Relaxed point defects in TiSn2O6 (P42/mnm)

Each is one defect in a periodic cell, named by the atoms that it adds and removes. Nearby atoms may have rearranged, and its site needn't be the most stable one. Unless it was free, the lattice is the bulk crystal's, which may come from another functional.

O in place of one Sn atom (O61Sn19Ti10, charge -4), loosely relaxed in r2SCAN:
90
Lattice="-4.7039 0 -9.3832 -4.7039 -9.4079 0 -9.4079 4.7039 0" pbc="T T T"
Ti -4.717 0.003 -9.2
O -13.167 3.744 -8.053
O -10.366 -8.45 -8.024
O -13.163 -5.575 -7.915
O -8.526 -5.582 -7.919
O -15.011 -3.827 -7.872
O -10.331 -3.789 -7.887
O -13.22 -0.896 -7.894
O -8.548 -0.882 -7.895
O -15.016 0.919 -7.901
O -10.36 0.86 -7.917
Sn -11.748 -7.066 -7.848
Sn -16.461 -2.343 -7.84
Sn -11.765 -2.332 -7.843
Sn -7.073 -2.327 -7.831
Sn -11.768 2.37 -7.828
Sn -9.41 -4.704 -6.263
Sn -14.122 0.019 -6.26
Sn -9.431 0.043 -6.263
O -10.608 3.055 -6.302
O -7.964 -7.791 -6.224
O -10.896 -6.101 -6.229
Sn -14.091 -4.74 -6.249
O -7.993 -3.271 -6.241
O -12.665 -3.243 -6.22
O -6.245 -1.478 -6.202
O -15.54 -1.404 -6.249
O -10.87 -1.438 -6.215
O -12.64 1.402 -6.231
O -7.99 1.488 -6.231
O -3.124 -0.725 -5.325
Ti -7.162 -7.151 -4.792
Ti -6.97 -2.232 -4.778
O -8.491 -5.652 -4.691
O -13.158 -5.614 -4.662
O -15.065 -3.744 -4.723
O -10.384 -3.73 -4.706
O -5.648 -3.729 -4.69
Ti -11.777 -2.356 -4.7
O -13.161 -0.962 -4.707
O -8.48 -0.928 -4.71
O -10.377 0.94 -4.694
Ti -6.997 2.31 -4.715
Ti -11.79 2.382 -4.718
O -5.749 1.057 -4.589
O -4.077 -1.33 -4.419
O -7.983 -7.991 -3.207
O -10.881 -6.089 -3.165
O -6.172 -6.135 -3.201
O -7.986 -3.253 -3.188
O -12.668 -3.224 -3.199
O -10.867 -1.451 -3.181
O -6.248 -1.395 -3.154
O -8.015 1.485 -3.174
O -10.904 3.254 -3.181
Sn -14.141 -4.698 -3.118
Sn -9.405 -4.681 -3.141
Sn -4.729 -4.718 -3.142
Sn -9.429 0.016 -3.143
Sn -4.821 0.084 -3.135
O -12.599 1.319 -3.132
Sn -7.037 -7.058 -1.604
Sn -11.773 -2.352 -1.561
Sn -7.112 -2.369 -1.585
Sn -2.396 -2.343 -1.574
Sn -7.116 2.414 -1.578
O -5.621 -8.486 -1.542
O -8.504 -5.604 -1.52
O -3.828 -5.614 -1.497
O -10.306 -3.79 -1.501
O -5.609 -3.772 -1.521
O -8.547 -0.902 -1.519
O -3.871 -0.886 -1.524
O -10.316 0.914 -1.495
O -5.667 0.944 -1.492
O -8.534 3.832 -1.528
O -10.765 -6.117 -0.028
O -6.139 -6.044 -0.038
Ti -9.414 -4.733 -0.006
Ti -4.731 -4.703 -0.013
O -12.69 -3.282 -0.011
O -8.031 -3.299 -0.003
O -3.339 -3.295 -0.005
O -10.806 -1.382 -0.014
O -6.132 -1.4 -0.036
O -1.461 -1.403 -0.026
Ti -9.408 0.039 -0.013
Ti -4.718 0.017 -0.024
O -8 1.367 -0.026
O -3.367 1.431 -0.045

O in place of one Sn atom (O61Sn19Ti10, charge -6), loosely relaxed in r2SCAN:
90
Lattice="-4.7039 0 -9.3832 -4.7039 -9.4079 0 -9.4079 4.7039 0" pbc="T T T"
O -12.572 1.312 -9.381
Ti -4.725 0.004 -9.222
O -13.181 3.738 -8.076
O -10.351 -8.419 -8.049
Sn -11.751 -7.048 -7.866
O -13.194 -5.568 -7.91
O -8.533 -5.57 -7.933
O -15.011 -3.798 -7.912
O -10.358 -3.784 -7.915
Sn -16.468 -2.327 -7.851
Sn -11.775 -2.32 -7.867
O -13.213 -0.881 -7.867
O -8.546 -0.881 -7.946
O -15.026 0.947 -7.92
O -10.295 0.92 -7.929
Sn -7.068 -2.297 -7.847
Sn -11.762 2.383 -7.806
Sn -9.435 -4.704 -6.288
O -8.071 -3.22 -6.292
O -15.528 -1.421 -6.279
Sn -9.389 0.012 -6.311
Sn -14.168 0.052 -6.28
O -7.94 1.462 -6.265
O -10.813 3.24 -6.272
O -7.928 -7.804 -6.215
O -10.885 -6.119 -6.245
Sn -14.14 -4.717 -6.248
O -12.698 -3.226 -6.241
O -6.271 -1.459 -6.176
O -10.874 -1.448 -6.241
O -12.712 1.467 -6.223
O -10.33 1.044 -4.886
Ti -7.147 -7.138 -4.767
O -5.828 -3.798 -4.767
Ti -7.083 -2.22 -4.788
O -3.357 -0.677 -4.804
O -13.16 -5.616 -4.707
O -8.491 -5.622 -4.715
O -15.053 -3.713 -4.695
O -10.414 -3.746 -4.738
Ti -11.795 -2.34 -4.728
O -13.144 -0.887 -4.719
O -8.563 -0.915 -4.688
Ti -6.991 2.246 -4.714
Ti -11.955 2.393 -4.601
O -5.746 1.031 -4.534
O -4.1 -2.483 -3.484
Sn -4.617 -0.165 -3.347
O -7.989 -7.905 -3.194
O -10.902 -6.086 -3.18
O -6.106 -6.043 -3.213
Sn -9.433 -4.681 -3.159
Sn -4.637 -4.511 -3.175
O -12.682 -3.225 -3.217
O -8.026 -3.242 -3.183
O -10.831 -1.555 -3.218
O -6.329 -1.326 -3.223
Sn -9.681 0.166 -3.172
O -8.075 1.495 -3.198
O -10.819 3.221 -3.15
Sn -14.112 -4.723 -3.129
O -11.83 0.82 -2.98
O -5.592 -8.471 -1.564
Sn -6.988 -7.006 -1.646
Sn -2.372 -2.357 -1.592
Sn -11.799 -2.342 -1.582
Sn -7.147 -2.3 -1.622
O -8.619 -0.865 -1.594
O -5.605 0.896 -1.617
Sn -7.096 2.354 -1.604
O -8.496 -5.566 -1.535
O -3.878 -5.609 -1.513
O -10.339 -3.794 -1.511
O -5.633 -3.727 -1.506
O -3.787 -0.842 -1.52
O -8.491 3.825 -1.524
O -10.1 1.115 -1.311
O -10.75 -6.13 -0.051
Ti -4.738 -4.677 -0.052
O -6.167 -1.344 -0.067
Ti -4.744 0.12 -0.13
O -3.355 1.487 -0.083
O -6.15 -6.016 -0.042
Ti -9.425 -4.732 -0.029
O -12.696 -3.264 -0.021
O -8.049 -3.26 -0.032
O -3.332 -3.294 -0.03
O -10.824 -1.354 -0.048
O -1.477 -1.352 -0.029
Ti -9.354 0.024 -0.035

O in place of one Sn atom (O61Sn19Ti10, charge -1, atomic moments summing to 0.9 μB), loosely relaxed in r2SCAN:
90
Lattice="-4.7039 0 -9.3832 -4.7039 -9.4079 0 -9.4079 4.7039 0" pbc="T T T"
O -10.832 -6.064 -9.378
O -8.077 1.417 -9.363
Ti -4.751 0 -9.219
O -10.352 -8.463 -8.013
O -13.153 3.729 -8.042
O -8.525 -5.659 -7.872
O -13.214 -5.594 -7.867
O -10.306 -3.808 -7.893
Sn -16.467 -2.379 -7.878
O -13.226 -0.916 -7.87
O -8.515 -0.919 -7.922
O -15.023 0.861 -7.884
O -10.336 0.858 -7.87
Sn -11.76 -7.066 -7.795
O -15.041 -3.83 -7.843
Sn -7.051 -2.362 -7.836
Sn -11.757 -2.35 -7.843
Sn -11.762 2.32 -7.837
Sn -9.412 -4.718 -6.255
Sn -14.132 -0.024 -6.262
Sn -9.359 -0.047 -6.283
O -6.244 -6.233 -6.205
O -10.885 -6.122 -6.198
Sn -14.103 -4.699 -6.225
O -7.994 -3.286 -6.244
O -12.664 -3.235 -6.212
O -10.853 -1.452 -6.214
O -6.201 -1.537 -6.182
O -12.678 1.457 -6.184
O -8.014 1.473 -6.204
O -10.844 3.227 -6.21
O -7.972 -8.146 -6.074
O -3.98 0.041 -5.974
Ti -6.973 -2.288 -4.786
O -3.617 -0.652 -4.83
O -8.464 -5.695 -4.693
O -13.198 -5.63 -4.673
O -5.685 -3.817 -4.708
O -15.081 -3.722 -4.668
O -10.371 -3.749 -4.695
Ti -11.75 -2.38 -4.702
O -13.175 -0.966 -4.706
O -8.454 -0.951 -4.691
O -10.362 0.907 -4.707
Ti -11.621 2.249 -4.744
Ti -7.019 2.315 -4.684
Ti -6.996 -7 -4.562
O -5.79 1.048 -4.55
O -7.987 -7.922 -3.156
O -10.89 -6.093 -3.156
O -7.971 -3.272 -3.178
O -12.664 -3.234 -3.206
O -3.295 -3.176 -3.246
O -6.102 -1.475 -3.207
O -10.862 -1.444 -3.198
O -8.044 1.489 -3.157
O -10.905 3.248 -3.233
O -6.152 -6.141 -3.143
Sn -14.116 -4.713 -3.098
Sn -9.404 -4.698 -3.121
Sn -4.678 -4.681 -3.146
Sn -9.379 -0.034 -3.115
Sn -4.79 0.089 -3.145
Sn -11.768 -2.363 -1.575
Sn -7.067 -2.389 -1.595
Sn -2.379 -2.332 -1.582
O -3.825 -0.857 -1.572
Sn -7.112 2.401 -1.567
O -5.633 -8.507 -1.529
Sn -7.058 -7.087 -1.507
O -8.498 -5.613 -1.496
O -3.795 -5.594 -1.533
O -10.308 -3.803 -1.488
O -5.588 -3.809 -1.519
O -8.498 -0.92 -1.501
O -10.344 0.877 -1.522
O -5.661 0.921 -1.483
O -8.539 3.813 -1.508
O -10.769 -6.137 -0.006
Ti -9.41 -4.738 -0.002
Ti -4.717 -4.712 -0.001
O -12.709 -3.294 -0.018
O -8.014 -3.317 -0.001
O -3.32 -3.318 -0.024
O -10.8 -1.402 -0.019
O -6.107 -1.412 -0.034
O -1.435 -1.431 -0.023
Ti -9.42 0.011 -0.022
Ti -4.726 0.006 -0.026
O -8.015 1.357 -0.014

O in place of one Sn atom (O61Sn19Ti10, charge -3, atomic moments summing to 0.9 μB), loosely relaxed in r2SCAN:
90
Lattice="-4.7039 0 -9.3832 -4.7039 -9.4079 0 -9.4079 4.7039 0" pbc="T T T"
Ti -4.708 0.001 -9.178
O -10.372 -8.461 -8.027
O -13.152 3.763 -7.978
Sn -11.752 -7.066 -7.85
O -13.173 -5.579 -7.912
O -8.52 -5.578 -7.919
O -15.012 -3.829 -7.866
O -10.332 -3.79 -7.89
O -13.202 -0.879 -7.887
O -8.527 -0.891 -7.909
O -15.007 0.915 -7.889
O -10.354 0.853 -7.91
Sn -16.459 -2.344 -7.838
Sn -11.765 -2.333 -7.841
Sn -7.055 -2.335 -7.836
Sn -11.751 2.371 -7.845
Sn -9.419 -4.705 -6.269
Sn -14.12 0.012 -6.255
Sn -9.398 0.01 -6.278
O -10.625 3.057 -6.28
O -7.973 -7.771 -6.21
O -10.9 -6.103 -6.233
Sn -14.09 -4.734 -6.246
O -7.996 -3.269 -6.246
O -12.669 -3.235 -6.215
O -6.233 -1.5 -6.178
O -15.538 -1.407 -6.244
O -10.859 -1.437 -6.217
O -12.644 1.436 -6.209
O -8.002 1.487 -6.235
O -3.234 -0.691 -5.332
Ti -7.172 -7.112 -4.79
Ti -6.992 -2.265 -4.78
O -13.162 -5.611 -4.659
O -8.492 -5.628 -4.69
O -15.117 -3.782 -4.729
O -10.388 -3.73 -4.707
O -5.628 -3.721 -4.686
Ti -11.77 -2.359 -4.7
O -13.147 -0.95 -4.709
O -8.48 -0.936 -4.706
O -10.368 0.91 -4.693
Ti -11.696 2.267 -4.733
Ti -7.005 2.317 -4.721
O -5.761 1.054 -4.613
O -4.032 -1.291 -4.45
O -8.012 -7.985 -3.214
O -10.879 -6.099 -3.17
O -6.168 -6.14 -3.202
O -12.676 -3.215 -3.202
O -7.989 -3.25 -3.18
O -10.861 -1.452 -3.178
O -6.228 -1.398 -3.167
O -12.59 1.332 -3.162
O -8.019 1.477 -3.178
O -10.926 3.254 -3.235
Sn -14.149 -4.682 -3.121
Sn -9.413 -4.676 -3.134
Sn -4.723 -4.73 -3.139
Sn -9.402 -0.014 -3.122
Sn -4.882 0.137 -3.107
Sn -7.041 -7.06 -1.61
Sn -11.775 -2.353 -1.556
Sn -7.093 -2.376 -1.588
Sn -2.392 -2.335 -1.58
O -3.876 -0.876 -1.572
Sn -7.135 2.428 -1.585
O -5.636 -8.497 -1.541
O -8.506 -5.604 -1.52
O -3.816 -5.608 -1.501
O -10.311 -3.787 -1.5
O -5.596 -3.776 -1.529
O -8.525 -0.905 -1.498
O -10.315 0.913 -1.507
O -5.695 0.954 -1.454
O -8.553 3.834 -1.531
O -10.774 -6.107 -0.035
O -6.136 -6.051 -0.039
Ti -9.41 -4.726 -0.008
Ti -4.726 -4.706 -0.011
O -12.692 -3.283 -0.005
O -8.026 -3.298 -0.003
O -3.333 -3.29 -0.014
O -10.8 -1.381 -0.01
O -6.115 -1.407 -0.035
O -1.447 -1.411 -0.029
Ti -9.412 0.036 -0.007
Ti -4.712 0.011 -0.022
O -8.014 1.388 -0.02
O -3.371 1.428 -0.046

O in place of one Sn atom (O61Sn19Ti10, charge -5, atomic moments summing to 0.9 μB), loosely relaxed in r2SCAN:
90
Lattice="-4.7039 0 -9.3832 -4.7039 -9.4079 0 -9.4079 4.7039 0" pbc="T T T"
Ti -4.707 0.024 -9.211
O -10.362 -8.414 -8.05
O -13.172 3.765 -8.053
Sn -11.763 -7.045 -7.855
O -13.204 -5.571 -7.9
O -8.533 -5.578 -7.925
O -15.002 -3.798 -7.903
O -10.343 -3.78 -7.908
Sn -16.464 -2.336 -7.851
Sn -11.764 -2.326 -7.864
O -13.212 -0.891 -7.901
O -8.537 -0.857 -7.931
O -15.018 0.941 -7.935
O -10.322 0.922 -7.933
Sn -7.072 -2.291 -7.828
Sn -11.775 2.39 -7.824
Sn -9.433 -4.687 -6.282
O -8.05 -3.227 -6.282
O -15.524 -1.424 -6.282
Sn -14.15 0.036 -6.293
Sn -9.425 0.041 -6.3
O -10.82 3.224 -6.256
O -7.934 -7.812 -6.22
O -10.896 -6.091 -6.245
Sn -14.142 -4.717 -6.244
O -12.688 -3.225 -6.231
O -6.221 -1.489 -6.176
O -10.881 -1.431 -6.24
O -12.687 1.442 -6.242
O -7.978 1.49 -6.248
Ti -7.158 -7.134 -4.783
O -5.829 -3.841 -4.765
Ti -7.031 -2.248 -4.794
O -3.425 -0.657 -4.827
O -10.359 0.986 -4.769
O -13.173 -5.609 -4.694
O -8.489 -5.618 -4.718
O -15.069 -3.725 -4.691
O -10.395 -3.711 -4.722
Ti -11.804 -2.336 -4.722
O -13.164 -0.913 -4.729
O -8.515 -0.928 -4.728
Ti -6.984 2.294 -4.723
O -5.743 1.071 -4.571
Ti -11.928 2.424 -4.645
O -4.098 -2.448 -3.674
Sn -4.638 -0.067 -3.335
O -7.991 -7.892 -3.192
O -10.892 -6.059 -3.183
O -6.138 -6.086 -3.204
Sn -9.411 -4.665 -3.158
Sn -4.713 -4.614 -3.177
O -12.67 -3.216 -3.216
O -7.997 -3.231 -3.179
O -10.862 -1.454 -3.197
O -6.275 -1.337 -3.233
Sn -9.478 0.07 -3.18
O -8.021 1.501 -3.197
O -10.853 3.212 -3.152
Sn -14.122 -4.72 -3.119
O -12.183 0.914 -2.945
O -5.605 -8.482 -1.554
Sn -7.004 -7.022 -1.621
Sn -11.782 -2.333 -1.579
Sn -7.093 -2.314 -1.614
O -8.554 -0.886 -1.563
O -5.603 0.904 -1.603
Sn -7.076 2.381 -1.604
O -3.896 -5.653 -1.483
O -8.499 -5.569 -1.533
O -10.318 -3.776 -1.512
O -5.585 -3.72 -1.539
Sn -2.347 -2.34 -1.545
O -3.806 -0.87 -1.549
O -8.501 3.822 -1.526
O -10.189 0.99 -1.448
O -6.135 -1.358 -0.054
Ti -4.733 0.091 -0.116
O -3.361 1.473 -0.071
O -10.751 -6.119 -0.048
O -6.165 -6.005 -0.034
Ti -9.409 -4.72 -0.028
Ti -4.714 -4.701 -0.037
O -12.681 -3.273 -0.023
O -8.017 -3.28 -0.034
O -3.32 -3.295 -0.003
O -10.815 -1.356 -0.038
O -1.443 -1.376 -0.009
Ti -9.378 0.038 -0.03
O -7.932 1.35 -0.026

O in place of one Sn atom (O61Sn19Ti10, charge +1, atomic moments summing to 0.8 μB), loosely relaxed in r2SCAN:
90
Lattice="-4.7039 0 -9.3832 -4.7039 -9.4079 0 -9.4079 4.7039 0" pbc="T T T"
O -10.843 -6.073 -9.367
O -8.081 1.42 -9.37
Ti -9.435 0 -9.327
Ti -4.73 -0.009 -9.249
O -10.329 -8.427 -8.011
O -13.122 3.807 -8.018
O -8.533 -5.627 -7.89
O -15.048 -3.794 -7.914
O -10.309 -3.808 -7.889
Sn -16.487 -2.346 -7.87
O -13.216 -0.917 -7.879
O -8.494 -0.923 -7.902
O -14.993 0.873 -7.88
Sn -11.799 -7.055 -7.813
O -13.253 -5.601 -7.849
Sn -11.764 -2.366 -7.839
Sn -7.039 -2.383 -7.83
O -10.311 0.875 -7.827
Sn -11.765 2.328 -7.829
Sn -9.416 -4.711 -6.258
Sn -14.186 -4.638 -6.271
Sn -9.352 -0.082 -6.259
Sn -14.108 -0.018 -6.258
O -7.89 -7.907 -6.157
O -10.889 -6.15 -6.185
O -12.677 -3.256 -6.209
O -7.981 -3.295 -6.235
O -15.597 -1.484 -6.209
O -10.86 -1.462 -6.208
O -6.211 -1.526 -6.189
O -7.959 1.437 -6.17
O -12.657 1.454 -6.179
O -10.858 3.244 -6.189
O -4.545 0.162 -5.634
Ti -6.975 -2.332 -4.783
O -3.879 -0.707 -4.848
O -5.413 0.829 -4.841
Ti -11.914 -6.885 -4.725
O -8.46 -5.657 -4.688
O -13.223 -5.626 -4.692
O -10.388 -3.768 -4.698
O -5.656 -3.793 -4.701
O -15.074 -3.722 -4.676
Ti -11.762 -2.372 -4.701
O -13.157 -0.962 -4.699
O -8.449 -0.99 -4.689
O -10.309 0.914 -4.686
Ti -11.593 2.202 -4.735
Ti -7.058 -6.997 -4.633
O -7.872 1.386 -3.257
O -10.935 3.29 -3.253
O -7.994 -7.973 -3.182
O -10.829 -6.212 -3.246
O -6.166 -6.145 -3.151
O -7.954 -3.267 -3.175
O -12.666 -3.249 -3.205
O -3.281 -3.188 -3.246
O -10.852 -1.452 -3.203
O -6.116 -1.439 -3.198
Sn -9.402 -4.685 -3.136
Sn -4.692 -4.703 -3.138
Sn -14.172 -4.647 -3.085
Sn -9.341 -0.071 -3.112
Sn -4.716 -0.005 -2.974
Sn -11.761 -2.352 -1.586
Sn -7.055 -2.39 -1.582
Sn -2.332 -2.366 -1.581
O -10.273 0.903 -1.556
Sn -7.099 2.38 -1.587
O -8.537 3.792 -1.574
O -5.648 -8.5 -1.497
Sn -7.067 -7.071 -1.53
O -8.533 -5.63 -1.509
O -3.803 -5.609 -1.521
O -10.337 -3.829 -1.506
O -5.577 -3.802 -1.512
O -8.487 -0.929 -1.485
O -3.781 -0.915 -1.456
O -5.645 0.92 -1.462
O -10.802 -6.123 -0.006
Ti -9.402 -4.721 -0.014
Ti -4.701 -4.698 -0.004
O -12.732 -3.305 -0.028
O -8.011 -3.335 -0.006
O -3.283 -3.335 -0.021
O -10.813 -1.389 -0.026
O -6.107 -1.407 -0.015
O -1.389 -1.432 -0.006
Ti -9.398 0 -0.001
O -7.999 1.365 -0.018

Ti in place of one O atom (O59Sn20Ti11, charge +2), loosely relaxed in r2SCAN:
90
Lattice="-4.7039 0 -9.3832 -4.7039 -9.4079 0 -9.4079 4.7039 0" pbc="T T T"
Ti -9.056 -6.878 -9.379
O -10.877 -6.08 -9.379
O -10.755 -1.485 -9.381
O -15.379 -1.344 -9.379
Ti -9.401 -0.062 -9.377
Ti -14.181 0.04 -9.377
O -12.732 1.498 -9.379
O -8.727 -5.512 -8.071
O -10.043 -8.317 -8.045
O -13.191 -5.683 -7.863
O -14.842 -3.855 -7.884
O -8.513 -0.925 -7.861
O -13.196 -0.801 -7.877
O -10.267 0.885 -7.896
O -15.026 0.965 -7.861
O -13.187 3.815 -7.869
Sn -11.801 -7.127 -7.798
O -10.373 -3.699 -7.754
Sn -16.333 -2.523 -7.833
Sn -7.106 -2.381 -7.755
Sn -11.847 -2.278 -7.787
Sn -11.702 2.327 -7.828
O -15.565 -1.464 -6.25
O -10.862 -6.2 -6.211
Sn -14.043 -4.748 -6.227
Sn -9.442 -4.731 -6.245
O -12.657 -3.255 -6.189
O -7.97 -3.297 -6.178
O -10.896 -1.412 -6.192
O -6.18 -1.377 -6.23
Sn -14.123 0.023 -6.246
Sn -9.42 -0.023 -6.233
Sn -4.689 0.022 -6.241
O -7.904 1.359 -6.19
O -12.644 1.465 -6.207
O -10.851 3.263 -6.211
O -7.905 -8.034 -6.069
Ti -7.007 -7.077 -4.731
O -13.151 -5.723 -4.673
O -8.435 -5.695 -4.726
O -15.02 -3.758 -4.695
O -10.344 -3.762 -4.681
O -5.677 -3.74 -4.703
Ti -11.747 -2.358 -4.67
Ti -7.069 -2.334 -4.67
O -13.184 -0.959 -4.689
O -8.489 -0.979 -4.673
O -3.776 -1.008 -4.699
O -10.348 0.992 -4.69
O -5.632 0.961 -4.689
Ti -7.04 2.333 -4.66
Ti -11.769 2.362 -4.725
O -12.629 -3.31 -3.304
O -7.892 -8.049 -3.175
O -10.835 -6.176 -3.174
O -6.15 -6.2 -3.151
Sn -9.355 -4.75 -3.166
O -7.958 -3.247 -3.205
O -6.19 -1.411 -3.208
O -12.659 1.397 -3.217
O -7.937 1.441 -3.174
O -10.877 3.323 -3.156
Sn -14.09 -4.688 -3.139
Sn -4.74 -4.73 -3.15
O -10.888 -1.437 -3.136
Sn -9.436 0.027 -3.131
Sn -4.691 -0.019 -3.142
O -5.671 -3.676 -1.651
Sn -7.094 -7.121 -1.578
Sn -11.636 -2.51 -1.557
Sn -2.4 -2.379 -1.632
Sn -7.147 -2.269 -1.588
Sn -7 2.309 -1.557
O -8.486 -5.671 -1.528
O -10.144 -3.847 -1.512
O -3.813 -0.937 -1.521
O -8.498 -0.804 -1.507
O -5.565 0.869 -1.483
O -10.324 0.968 -1.512
O -8.474 3.812 -1.512
O -5.329 -8.321 -1.32
O -4.041 -5.495 -1.31
O -10.787 -6.078 -0.006
Ti -9.307 -4.774 -0.006
Ti -4.942 -4.185 -0.014
O -7.929 -3.339 -0.002
O -3.362 -3.215 -0.002
O -1.477 -1.419 0
O -3.227 1.291 0.001
Ti -9.444 4.323 -0.001

Ti in place of one O atom (O59Sn20Ti11, charge +4), loosely relaxed in r2SCAN:
90
Lattice="-4.7039 0 -9.3832 -4.7039 -9.4079 0 -9.4079 4.7039 0" pbc="T T T"
Ti -9.303 -6.868 -9.381
O -15.489 -6.095 -9.376
O -10.964 -6.036 -9.381
Ti -14.042 -4.766 -9.371
Ti -9.59 -4.148 -9.38
O -12.714 1.489 -9.378
Ti -14.128 4.338 -9.374
O -10.064 -8.295 -8.055
O -8.707 -5.684 -8.045
O -14.897 -3.838 -7.883
Sn -16.303 -2.426 -7.871
O -8.505 -0.939 -7.865
O -13.21 -0.831 -7.9
O -10.276 0.852 -7.905
O -15.004 0.966 -7.88
O -13.185 3.813 -7.866
Sn -11.882 -7.142 -7.769
O -13.229 -5.665 -7.85
O -10.336 -3.738 -7.765
Sn -11.849 -2.302 -7.796
Sn -11.683 2.327 -7.811
Sn -7.075 -2.366 -7.748
O -15.574 -1.423 -6.258
Sn -14.105 0.037 -6.261
O -7.89 -7.969 -6.209
O -10.876 -6.2 -6.231
Sn -14.075 -4.734 -6.215
Sn -9.439 -4.749 -6.216
O -12.658 -3.261 -6.186
O -7.962 -3.322 -6.195
O -10.898 -1.442 -6.187
O -6.161 -1.378 -6.215
Sn -9.427 -0.044 -6.233
Sn -4.662 0.037 -6.237
O -7.938 1.361 -6.157
O -12.626 1.456 -6.208
O -10.851 3.267 -6.195
Ti -7.015 -7.055 -4.738
O -13.12 -5.663 -4.661
O -8.45 -5.701 -4.705
O -10.376 -3.765 -4.675
O -15.01 -3.715 -4.678
O -5.665 -3.744 -4.708
Ti -11.759 -2.361 -4.692
Ti -7.062 -2.341 -4.684
O -13.191 -0.986 -4.704
O -8.473 -0.992 -4.682
O -3.757 -0.994 -4.704
O -10.341 0.988 -4.695
O -5.622 0.973 -4.7
Ti -7.031 2.348 -4.657
Ti -11.751 2.355 -4.709
O -7.92 -8.052 -3.228
O -10.834 -6.166 -3.173
O -6.177 -6.193 -3.15
Sn -4.734 -4.746 -3.179
O -7.959 -3.263 -3.194
O -10.862 -1.391 -3.178
O -6.187 -1.446 -3.195
O -12.648 1.377 -3.198
O -7.914 1.45 -3.167
O -10.849 3.335 -3.17
Sn -14.058 -4.658 -3.125
Sn -9.383 -4.722 -3.148
O -12.615 -3.218 -3.136
Sn -9.392 0.043 -3.146
Sn -4.709 -0.041 -3.149
Sn -7.183 -7.134 -1.615
O -5.621 -3.745 -1.62
Sn -11.556 -2.354 -1.562
Sn -2.361 -2.36 -1.643
Sn -7.142 -2.304 -1.587
Sn -6.978 2.323 -1.556
O -8.53 -5.655 -1.526
O -10.226 -3.836 -1.48
O -3.798 -0.944 -1.522
O -8.51 -0.836 -1.495
O -5.569 0.849 -1.478
O -10.294 0.967 -1.514
O -8.467 3.824 -1.499
O -5.351 -8.292 -1.311
O -3.98 -5.71 -1.34
O -7.946 -3.354 -0.002
O -3.302 -3.278 -0.006
O -6.007 -1.575 -0.002
O -1.463 -1.413 0
O -10.742 -1.296 -0.007
Ti -4.7 -0.088 0
Ti -9.399 0.111 -0.007
O -3.237 1.295 -0.002

Ti in place of one O atom (O59Sn20Ti11, charge +6), loosely relaxed in r2SCAN:
90
Lattice="-4.7039 0 -9.3832 -4.7039 -9.4079 0 -9.4079 4.7039 0" pbc="T T T"
O -17.395 -3.235 -9.357
O -7.976 1.291 -9.375
O -12.646 1.381 -9.378
O -10.82 -6.143 -9.305
O -6.061 -1.328 -9.328
O -10.363 -3.77 -8.01
Sn -16.265 -2.168 -7.988
Sn -11.946 -7.076 -7.859
O -13.268 -5.578 -7.888
O -15.068 -3.772 -7.887
Sn -7.078 -2.401 -7.885
Sn -11.856 -2.325 -7.868
O -8.534 -0.985 -7.913
O -13.297 -0.911 -7.877
O -15.031 0.879 -7.911
O -10.247 0.858 -7.856
O -13.093 3.808 -7.925
Sn -11.65 2.313 -7.823
O -10 -8.298 -7.526
O -8.657 -5.87 -7.546
Sn -14.15 -4.656 -6.293
Sn -9.561 -4.24 -6.29
Sn -4.676 -0.496 -6.27
Sn -9.38 -0.107 -6.273
Sn -14.118 0.068 -6.284
Ti -9.486 -7.001 -6.158
O -6.23 -6.225 -6.187
O -10.97 -6.008 -6.18
O -12.655 -3.289 -6.215
O -7.878 -3.293 -6.209
O -10.818 -1.584 -6.228
O -6.295 -1.518 -6.214
O -7.902 1.408 -6.178
O -12.696 1.553 -6.2
O -10.827 3.268 -6.195
O -5.327 1.059 -4.897
O -8.577 -5.903 -4.843
O -13.241 -5.656 -4.69
O -5.655 -3.762 -4.695
O -15.113 -3.716 -4.713
Ti -11.855 -2.312 -4.706
O -13.214 -0.962 -4.749
O -8.472 -1.014 -4.675
O -3.625 -0.914 -4.66
O -10.305 0.936 -4.743
Ti -11.62 2.317 -4.691
O -10.394 -3.75 -4.592
Ti -7.085 -2.388 -4.602
Ti -7.361 2.365 -4.586
Ti -6.788 -6.906 -4.475
O -7.857 -7.917 -3.187
O -10.888 -6.23 -3.243
Sn -4.602 -4.612 -3.155
O -7.95 -3.357 -3.204
O -12.714 -3.264 -3.234
O -10.954 -1.417 -3.23
O -6.127 -1.423 -3.239
O -7.964 1.395 -3.161
O -12.567 1.471 -3.191
O -10.822 3.264 -3.178
O -6.1 -6.049 -3.074
Sn -9.443 -4.788 -3.132
Sn -14.159 -4.671 -3.11
Sn -9.462 -0.054 -3.139
Sn -4.611 0.026 -3.135
Sn -11.792 -2.375 -1.627
Sn -7.088 -2.341 -1.59
O -5.546 0.897 -1.551
O -5.56 -8.472 -1.47
Sn -7.064 -7.083 -1.489
O -8.516 -5.64 -1.521
O -3.856 -5.632 -1.532
O -10.352 -3.839 -1.542
O -5.612 -3.784 -1.523
Sn -2.306 -2.324 -1.537
O -8.517 -0.906 -1.547
O -3.79 -0.934 -1.51
O -10.234 0.98 -1.526
Sn -6.991 2.333 -1.542
O -8.456 3.825 -1.498
O -10.812 -1.287 -0.175
Ti -13.983 -4.708 -0.068
Ti -9.433 -4.685 -0.054
Ti -4.785 -4.699 -0.131
Ti -9.341 0.087 -0.063
O -10.766 -6.117 -0.005
O -3.295 -3.409 -0.019
O -8.054 -3.304 -0.044
O -6.162 -1.377 -0.029
Ti -4.744 -0.095 -0.022
